Relaxed surfaces of In2AlGa3As6 (P1)

Miller indices refer to the conventional cell with roughly a = 7.1 Å, b = 5.8 Å, c = 8.2 Å, alpha = 90.0°, beta = 106.8°, gamma = 65.9°. A slab's termination, or an adsorbate's site, needn't be the most stable one. Unless it was free, the lattice is the bulk crystal's, which may come from another functional.

A (100) slab (2 Al, 12 As, 6 Ga and 4 In atoms), relaxed in r2SCAN+rVV10 with the first 8 atoms held:
24
Lattice="5.791 0 0 0.0053 8.2005 0 0 0 24.5994" pbc="T T F"
As 4.369 2.153 11.16
Ga 5.782 4.142 11.25
As 4.252 6.057 11.298
In 0.01 8.166 11.273
In 2.905 2.074 13.327
As 1.356 4.188 13.301
Ga 2.885 6.104 13.348
As 1.474 8.093 13.436
As 4.15 2.184 6.979
As 4.136 6.034 7.024
In 5.414 0.009 7.63
Ga 5.393 4.106 7.709
Al 2.952 2.118 9.13
As 1.671 0.003 9.222
Ga 2.947 6.092 9.185
As 1.459 4.111 9.266
As 4.357 6.116 15.333
As 4.568 2.025 15.381
Al 0.056 4.133 15.421
Ga 0.056 8.108 15.462
Ga 2.501 6.137 16.891
In 2.52 2.01 16.97
As 1.257 4.2 17.564
As 1.241 8.048 17.63

A (100) slab (2 Al, 12 As, 6 Ga and 4 In atoms), relaxed in r2SCAN+rVV10 with the first 8 atoms held:
24
Lattice="5.791 0 0 0.0053 8.2005 0 0 0 24.6991" pbc="T T F"
As 4.541 2.022 11.378
Al 0.004 4.136 11.354
As 4.313 6.122 11.375
Ga 5.795 8.104 11.398
As 1.476 4.167 13.301
In 2.902 1.981 13.414
Ga 2.889 6.157 13.392
As 1.359 8.072 13.44
As 4.251 2.154 6.889
As 4.027 6.029 7.101
Ga 5.364 4.119 7.725
In 5.403 8.159 7.674
In 2.973 2.072 9.23
As 1.392 4.176 9.335
Ga 2.917 6.113 9.303
As 1.511 8.104 9.445
As 4.296 6.189 15.425
Ga 0.02 8.119 15.538
As 4.401 1.928 15.574
In 0.081 4.094 15.556
Al 2.506 6.125 17.046
Ga 2.509 1.968 17.074
As 1.272 8.141 17.664
As 1.475 4.054 17.812

A (10-4) slab (5 Al, 30 As, 15 Ga and 10 In atoms), relaxed in r2SCAN+rVV10 with the first 12 atoms held:
60
Lattice="5.791 0 0 -0.0045 24.5257 0 0 0 22.7376" pbc="T T F"
Ga 2.885 10.251 11.331
As 4.252 12.301 11.273
Ga 2.897 14.343 11.292
As 4.368 16.294 11.27
In 2.903 18.458 11.331
Al 2.903 2.125 11.425
Ga 2.889 6.218 11.407
As 4.314 8.234 11.361
As 4.542 20.495 11.361
In 2.906 22.536 11.401
As 4.375 0.177 11.467
As 4.254 4.167 11.465
As 4.52 3.953 6.896
As 4.368 24.496 6.932
As 4.72 8.254 7.057
As 4.586 12.504 7.084
As 4.438 16.429 7.115
As 4.459 20.446 7.111
In 3.326 6.143 7.641
Ga 3.316 2.013 7.677
In 3.3 10.334 7.7
Ga 3.279 22.474 7.714
Al 3.287 14.414 7.798
Ga 3.263 18.44 7.772
In 5.746 0.038 9.204
Ga 5.74 16.359 9.212
As 1.33 18.402 9.217
Ga 5.754 20.433 9.206
As 1.419 22.401 9.232
In 5.744 4.137 9.259
Al 5.745 8.266 9.298
Ga 5.733 12.356 9.27
As 1.397 14.358 9.327
As 1.589 2.083 9.356
As 1.433 6.303 9.417
As 1.329 10.308 9.406
As 1.338 6.165 13.334
As 1.434 10.167 13.322
As 1.405 2.112 13.39
Ga 5.74 8.201 13.422
As 1.592 14.376 13.372
Ga 5.755 0.113 13.523
Ga 5.741 4.118 13.466
In 5.741 12.33 13.477
In 5.748 16.42 13.53
As 1.417 18.59 13.499
Al 5.752 20.555 13.519
As 1.326 22.59 13.515
Ga 3.282 2.054 14.931
Ga 3.267 22.563 14.944
In 3.306 6.144 15.044
Ga 3.283 18.511 15.011
In 3.325 10.317 15.106
Al 3.322 14.451 15.053
As 4.444 0.047 15.619
As 4.583 3.961 15.648
As 4.445 20.549 15.602
As 4.742 8.218 15.682
As 4.524 12.509 15.838
As 4.374 16.499 15.802

A (01-1) slab (3 Al, 18 As, 9 Ga and 6 In atoms), relaxed in r2SCAN+rVV10 with the first 12 atoms held:
36
Lattice="7.0747 0 0 0.0344 10.036 0 0 0 24.8177" pbc="T T F"
In 2.36 3.361 11.35
As 4.814 4.257 11.271
Ga 4.749 6.695 11.32
As 7.087 7.496 11.334
Al 0.036 9.973 11.402
As 2.301 0.752 11.489
As 3.519 7.526 13.287
As 5.874 0.678 13.404
In 5.929 3.299 13.432
Ga 1.203 6.727 13.362
Ga 3.559 9.972 13.438
As 1.278 4.275 13.547
As 2.562 0.881 6.895
As 4.849 4.046 7.085
As 0.115 7.294 7.089
In 0.35 9.833 7.63
Ga 2.688 3.152 7.698
Al 5.055 6.361 7.773
In 3.498 0.029 9.236
Ga 5.888 3.391 9.221
As 1.122 4.216 9.205
Ga 1.137 6.676 9.252
As 3.507 7.427 9.298
As 5.945 0.941 9.46
As 2.317 0.826 15.406
As 0.084 7.597 15.353
Ga 7.051 -0.001 15.477
In 4.697 6.739 15.538
Al 2.325 3.3 15.584
As 4.639 4.108 15.595
Ga 6.229 3.01 17.027
Ga 3.867 9.832 17.005
In 1.546 6.421 17.151
As 6.016 0.676 17.61
As 1.283 3.887 17.741
As 3.757 7.59 17.881

A (111) slab (3 Al, 18 As, 9 Ga and 6 In atoms), relaxed in r2SCAN+rVV10 with the first 12 atoms held:
36
Lattice="7.0727 0 0 0.0347 10.0421 0 0 0 24.8231" pbc="T T F"
As 3.558 2.541 11.34
Ga 5.899 3.327 11.319
As 5.831 5.767 11.27
Ga 3.536 0.068 11.408
In 1.213 6.668 11.353
As 1.274 9.278 11.482
As 0.059 2.497 13.285
Ga 0.02 0.05 13.432
Al 2.367 3.311 13.372
In 4.723 6.733 13.43
As 4.778 9.349 13.401
As 2.299 5.762 13.554
As 1.014 9.143 6.901
As 3.46 2.74 7.087
As 5.803 5.975 7.096
In 3.222 0.201 7.638
Ga 0.884 6.875 7.717
Ga 5.593 3.665 7.782
As 2.458 5.809 9.211
Al 4.761 6.647 9.226
In 0.073 10.005 9.233
As 0.066 2.595 9.303
Ga 2.432 3.349 9.252
As 4.701 9.096 9.467
As 3.487 2.432 15.357
As 1.259 9.214 15.414
In 5.954 3.286 15.541
Ga 3.605 10.032 15.477
As 6.007 5.92 15.593
Ga 1.246 6.742 15.579
Al 6.776 0.2 17.011
Ga 4.427 7.018 17.036
In 2.032 3.611 17.163
As 4.63 9.351 17.611
As 2.286 6.152 17.743
As 6.893 2.446 17.885
